Relaxed surfaces of MgIn2SnN4 (I-42m)

Miller indices refer to the conventional cell with roughly a = 4.9 Å, c = 9.8 Å. A slab's termination, or an adsorbate's site, needn't be the most stable one. Unless it was free, the lattice is the bulk crystal's, which may come from another functional.

A (110) slab (6 In, 3 Mg, 12 N and 3 Sn atoms), relaxed in r2SCAN with the first 8 atoms held:
24
Lattice="5.9942 0 0 -1.9564 5.6659 0 0 0 23.0529" pbc="T T F"
N 5.05 0.673 10.649
In 2.997 0 10.665
In -0.978 2.833 10.665
N 1.075 3.506 10.681
Mg 0 0 12.404
N 1.963 0.757 12.404
Sn 2.019 2.833 12.404
N 3.963 3.564 12.404
N 1.089 3.496 7.129
N 5.017 0.696 7.234
In -0.793 2.761 7.345
In 1.169 5.514 7.345
N 1.934 0.744 8.904
Mg 2.027 2.828 8.868
N 3.966 3.595 8.904
Sn -1.951 5.662 8.915
N 1.061 3.515 14.129
N 5.028 0.688 14.178
In -0.976 2.828 14.183
In 1.046 5.665 14.183
Mg 2.135 2.75 15.723
Sn -1.762 5.527 15.68
N 1.944 0.765 15.904
N 3.95 3.579 15.904

A (102) slab (12 In, 6 Mg, 24 N and 6 Sn atoms), relaxed in r2SCAN:
48
Lattice="4.9197 0 0 0 13.8611 0 0 0 23.1054" pbc="T T F"
N 3.625 6.845 7.134
N 3.67 10.424 7.203
N 3.59 13.791 7.21
N 3.704 3.49 7.252
In 2.623 1.764 7.431
Mg 2.603 5.169 7.35
In 2.659 8.609 7.356
Sn 2.614 12.061 7.468
In 4.889 6.895 8.836
Sn 4.887 3.46 8.923
N 1.196 5.118 8.887
Mg 4.907 10.343 8.914
N 1.168 12.064 8.928
N 1.176 1.756 8.996
N 1.203 8.678 8.978
In 4.908 13.853 8.964
N 3.686 3.39 10.645
N 3.625 10.305 10.623
Mg 2.434 1.708 10.735
In 2.44 5.16 10.676
N 3.666 6.943 10.697
Sn 2.421 8.593 10.667
In 2.425 12.094 10.749
N 3.668 13.853 10.744
N 1.207 1.625 12.408
In 4.899 3.408 12.43
Mg 4.894 6.86 12.37
N 1.208 8.577 12.361
In 4.885 10.335 12.357
Sn 4.881 13.836 12.439
N 1.227 5.179 12.461
N 1.165 12.125 12.482
N 3.636 6.813 14.11
In 2.449 8.577 14.141
N 3.663 13.752 14.127
N 3.656 3.451 14.218
Sn 2.427 5.108 14.183
N 3.628 10.366 14.178
Mg 2.447 12.087 14.192
In 2.429 1.674 14.269
Sn 0.155 10.369 15.637
In 0.163 6.804 15.675
In 0.199 13.82 15.75
Mg 0.143 3.4 15.755
N 1.245 5.079 15.854
N 1.13 8.639 15.895
N 1.21 12.006 15.902
N 1.165 1.723 15.971

A (112) slab (8 In, 4 Mg, 16 N and 4 Sn atoms), relaxed in r2SCAN with the first 16 atoms held:
32
Lattice="5.9942 0 0 0 6.9575 0 0 0 23.5956" pbc="T T F"
Sn 3.975 0 10.003
In 0.978 1.739 10.003
Mg 3.975 3.479 10.003
In 0.978 5.218 10.003
N 2.031 0 10.734
N 4.92 1.723 10.676
N 4.92 5.234 10.676
N 2.012 3.479 10.76
Mg 1.956 0 12.836
In 4.954 1.739 12.836
Sn 1.956 3.479 12.836
In 4.954 5.218 12.836
N 2.901 1.755 13.509
N 2.901 5.202 13.509
N 5.988 0 13.593
N 0.012 3.479 13.566
Sn 5.992 3.479 6.728
In 2.959 1.774 7.348
In 2.959 5.184 7.348
Mg 0.014 0 7.421
N 4.019 0 7.834
N 0.911 1.777 7.756
N 4.09 3.479 7.815
N 0.911 5.181 7.756
Sn 5.927 0 15.725
Mg 5.94 3.479 15.749
In 2.904 1.726 15.78
In 2.904 5.232 15.78
N 3.963 3.479 16.076
N 3.976 0 16.23
N 0.861 1.734 16.163
N 0.861 5.224 16.163

A (111) slab (14 In, 7 Mg, 28 N and 7 Sn atoms), relaxed in r2SCAN with the first 20 atoms held:
56
Lattice="6.9575 0 0 -3.4787 10.3642 0 0 0 25.3792" pbc="T T F"
N 0 2.928 10.862
N 3.479 2.917 10.892
Mg 0 9.197 11.266
Sn 3.479 9.197 11.266
N -1.755 10.289 11.655
N 1.755 10.289 11.655
In -1.739 6.314 12.085
In 1.739 6.314 12.085
N 0 7.515 12.531
N 3.479 7.526 12.5
Mg 0 3.431 12.905
Sn 3.479 3.431 12.905
N 1.755 4.523 13.294
N 5.202 4.523 13.294
In 1.739 0.548 13.724
In 5.218 0.548 13.724
N 3.479 1.76 14.139
N 0 1.749 14.169
Sn 0 8.029 14.543
Mg 3.479 8.029 14.543
In 1.798 3.032 7.425
In 5.16 3.032 7.425
N 0 4.081 7.62
N 3.479 4.178 7.561
Sn 0 10.321 7.562
Mg 0 0.135 8.217
N 1.78 1.074 8.305
N 5.178 1.074 8.305
In -1.703 7.521 8.98
In 1.703 7.521 8.98
N 0 8.725 9.108
N 3.479 8.662 9.147
Sn 0 4.579 9.628
Mg 3.479 4.601 9.603
N -1.727 5.689 9.966
N 1.727 5.689 9.966
In 1.764 1.704 10.446
In 5.193 1.704 10.446
N -1.73 9.095 14.88
N 1.73 9.095 14.88
In 1.729 5.096 15.42
In 5.229 5.096 15.42
N 0 6.331 15.719
N 3.479 6.299 15.74
Sn 0 2.258 16.246
Mg 3.479 2.276 16.286
N 1.73 3.298 16.462
N 5.228 3.298 16.462
N 3.479 0.439 17.121
In -1.742 9.707 17.104
In 1.742 9.707 17.104
N 0 0.483 17.237
Mg 0 6.978 17.683
Sn 3.479 7.087 17.655
N -1.724 7.824 18.156
N 1.724 7.824 18.156
